Relaxed surfaces of OIn31Bi29 (Cm)

Miller indices refer to the conventional cell with roughly a = 20.8 Å, b = 34.2 Å, c = 8.8 Å, beta = 142.3°. A slab's termination, or an adsorbate's site, needn't be the most stable one. Unless it was free, the lattice is the bulk crystal's, which may come from another functional.

A (001) slab (58 Bi, 62 In and 2 O atoms), relaxed in r2SCAN with the first 31 atoms held:
122
Lattice="20.0141 0 0 -9.1442 17.803 0 0 0 23.8314" pbc="T T F"
Bi 7.321 5.619 10.982
Bi 1.653 9.08 10.982
Bi 8.527 0.865 11.131
Bi 13.285 2.086 11.148
Bi 17.985 3.256 11.109
Bi 12.155 6.766 11.109
Bi -3.127 7.98 11.131
Bi 6.365 10.424 11.13
Bi -4.214 12.77 11.148
Bi 0.465 13.904 11.109
Bi 10.052 16.463 11.083
Bi -5.321 17.486 11.109
Bi 2.636 4.317 11.201
Bi 10.94 11.678 11.241
Bi 5.389 15.067 11.241
Bi 4.518 7.4 12.622
In 8.422 13.794 12.591
Bi 16.203 0.38 12.71
Bi 0.917 1.502 12.704
Bi 5.637 2.591 12.701
Bi 10.333 3.852 12.671
Bi -0.271 6.198 12.701
Bi 9.248 8.524 12.684
Bi 13.998 9.722 12.673
Bi -1.294 10.951 12.671
Bi 3.358 12.121 12.684
Bi -7.065 14.587 12.71
Bi 2.252 16.893 12.673
Bi 15.131 4.99 12.8
Bi -2.475 15.74 12.8
O 7.43 12.169 13.513
Bi 0.915 1.499 7.294
Bi 5.617 2.609 7.343
Bi 10.391 3.807 7.342
Bi 15.104 5.049 7.343
Bi -0.246 6.188 7.343
Bi -1.361 10.982 7.342
Bi -2.41 15.742 7.343
Bi 16.142 0.296 7.379
Bi 9.503 8.718 7.388
Bi 3.413 12.436 7.388
Bi 8.217 13.458 7.358
Bi -7.112 14.494 7.379
Bi 13.966 9.853 7.49
Bi 2.384 16.925 7.49
In 4.946 8.1 7.751
O 3.9 6.387 8.287
In 18.561 0.927 9.128
In -7.655 16.935 9.128
In 6.176 0.275 9.211
In 3.238 2.018 9.188
In 15.633 2.682 9.194
In 8.016 3.209 9.157
In 0.315 3.802 9.188
In 12.769 4.418 9.167
In -2.577 5.619 9.211
In 9.886 6.168 9.151
In 14.535 7.389 9.216
In -0.808 8.596 9.157
In 8.765 11.112 9.186
In 0.97 11.612 9.151
In 5.88 12.874 9.186
In -1.904 13.377 9.167
In 10.56 14.034 9.247
In -4.757 15.131 9.194
In 7.659 15.805 9.247
In -0.068 16.305 9.216
In 10.917 1.491 9.26
In 4.962 4.812 9.281
In 2.013 6.612 9.281
In -3.661 10.392 9.26
In 13.398 12.206 9.34
In 4.736 17.494 9.34
In 7.402 8.176 9.398
In 11.681 9.252 9.387
In 3.891 10.32 9.398
In 2.893 14.618 9.387
In 5.063 5.011 14.539
In 2.144 6.793 14.539
In 11.627 9.154 14.541
In 13.424 12.133 14.536
In 2.83 14.524 14.541
In 4.66 17.484 14.536
In 18.584 0.968 14.631
In 10.88 1.465 14.555
In 3.28 2.072 14.636
In 7.986 3.236 14.589
In 0.345 3.865 14.636
In 12.704 4.413 14.619
In 9.788 6.175 14.608
In 14.539 7.39 14.644
In 6.841 7.89 14.561
In -0.77 8.582 14.589
In 3.893 9.69 14.561
In -3.668 10.347 14.555
In 1.021 11.528 14.608
In -1.879 13.316 14.619
In 10.66 14.078 14.636
In 7.653 15.914 14.636
In -0.069 16.309 14.644
In -7.629 16.973 14.631
In 6.171 0.297 14.704
In 15.641 2.659 14.731
In -2.556 5.625 14.704
In 8.525 10.735 14.674
In 5.654 12.488 14.674
In -4.781 15.128 14.731
Bi 10.893 11.593 16.286
Bi 5.335 14.987 16.286
Bi 13.229 1.991 16.438
Bi 2.73 4.471 16.429
Bi 7.416 5.584 16.431
Bi 12.14 6.813 16.434
Bi 1.579 9.147 16.431
Bi -4.273 12.677 16.438
Bi 0.513 13.912 16.434
Bi 8.574 0.899 16.467
Bi 18.025 3.266 16.532
Bi -3.118 8.038 16.467
Bi 6.199 10.154 16.521
Bi 10.013 16.399 16.468
Bi -5.33 17.526 16.532

A (001) slab (58 Bi, 62 In and 2 O atoms), relaxed in r2SCAN with the first 34 atoms held:
122
Lattice="20.0141 0 0 -9.1442 17.803 0 0 0 25.1819" pbc="T T F"
In 11.599 9.234 10.721
In 13.384 12.186 10.702
In 2.914 14.536 10.721
In 4.725 17.474 10.702
Bi 7.321 5.619 12.332
Bi 1.653 9.08 12.332
Bi 10.052 16.463 12.434
Bi 8.527 0.865 12.482
Bi 13.285 2.086 12.499
Bi 17.985 3.256 12.46
Bi 12.155 6.766 12.46
Bi -3.127 7.98 12.482
Bi 6.365 10.424 12.48
Bi -4.214 12.77 12.499
Bi 0.465 13.904 12.46
Bi -5.321 17.486 12.46
Bi 2.636 4.317 12.551
Bi 10.94 11.678 12.591
Bi 5.389 15.067 12.591
In 8.422 13.794 13.941
Bi 10.333 3.852 14.022
Bi 4.518 7.4 13.973
Bi 9.248 8.524 14.034
Bi 13.998 9.722 14.024
Bi -1.294 10.951 14.022
Bi 3.358 12.121 14.034
Bi 2.252 16.893 14.024
Bi 16.203 0.38 14.061
Bi 0.917 1.502 14.054
Bi 5.637 2.591 14.052
Bi -0.271 6.198 14.052
Bi -7.065 14.587 14.061
Bi 15.131 4.99 14.15
Bi -2.475 15.74 14.15
Bi 2.838 9.415 7.975
Bi 3.515 12.381 8.554
Bi 16.142 0.302 8.743
Bi 0.918 1.51 8.661
Bi 5.635 2.589 8.691
Bi 10.407 3.781 8.696
Bi 15.118 5.061 8.701
Bi -0.212 6.213 8.679
In 5.138 7.827 8.679
Bi 9.498 8.666 8.712
Bi -1.328 10.999 8.698
Bi 8.226 13.428 8.72
Bi -7.102 14.482 8.733
Bi -2.407 15.752 8.702
Bi 2.406 16.832 8.831
Bi 13.934 9.852 8.854
O 3.961 6.314 9.576
In 18.563 0.933 10.484
In 3.245 2.024 10.537
In 8.022 3.207 10.508
In 0.327 3.838 10.55
In 12.768 4.421 10.515
In 9.851 6.16 10.507
In 2.098 6.674 10.542
In -0.794 8.598 10.497
In 8.766 11.042 10.513
In 1.055 11.627 10.469
In 5.888 12.798 10.543
In -1.89 13.373 10.518
In -4.751 15.118 10.544
In -7.654 16.927 10.472
In 6.183 0.278 10.564
In 10.929 1.46 10.611
In 15.629 2.687 10.55
In 4.976 4.784 10.643
In -2.562 5.625 10.559
In 14.526 7.4 10.567
In 7.232 8.108 10.589
In -3.656 10.392 10.601
In 10.558 14.026 10.595
In 7.665 15.794 10.591
In -0.053 16.296 10.569
In 3.94 10.068 10.698
O 7.439 12.135 14.828
In 10.896 1.471 15.909
In 7.985 3.239 15.941
In 5.046 5.007 15.901
In 2.146 6.797 15.885
In 6.844 7.891 15.915
In -0.755 8.597 15.938
In 11.616 9.161 15.898
In 3.9 9.697 15.908
In -3.677 10.352 15.906
In 13.414 12.137 15.886
In 2.841 14.519 15.896
In 4.669 17.482 15.871
In 3.275 2.072 15.964
In 0.257 3.849 16.003
In 12.711 4.407 15.968
In -2.542 5.608 16.021
In 9.782 6.179 15.962
In 14.533 7.397 15.991
In 8.544 10.737 16.03
In 1.024 11.549 15.964
In 5.668 12.479 16.003
In -1.878 13.323 15.979
In 10.639 14.138 16.012
In 7.683 15.957 15.994
In -0.065 16.32 15.994
In -7.646 16.99 15.968
In 6.176 0.299 16.059
In 18.518 1.206 16.093
In 15.731 2.659 16.091
In -4.789 15.129 16.079
Bi 10.897 11.626 17.643
Bi 5.373 14.978 17.618
Bi 8.587 0.913 17.819
Bi 13.305 2.007 17.783
Bi 2.649 4.444 17.766
Bi 7.408 5.577 17.784
Bi 12.144 6.809 17.78
Bi -3.089 7.97 17.808
Bi 1.595 9.16 17.777
Bi -4.281 12.676 17.793
Bi 0.511 13.937 17.791
Bi 9.995 16.543 17.821
Bi 6.217 10.157 17.869
Bi -5.336 17.527 17.868
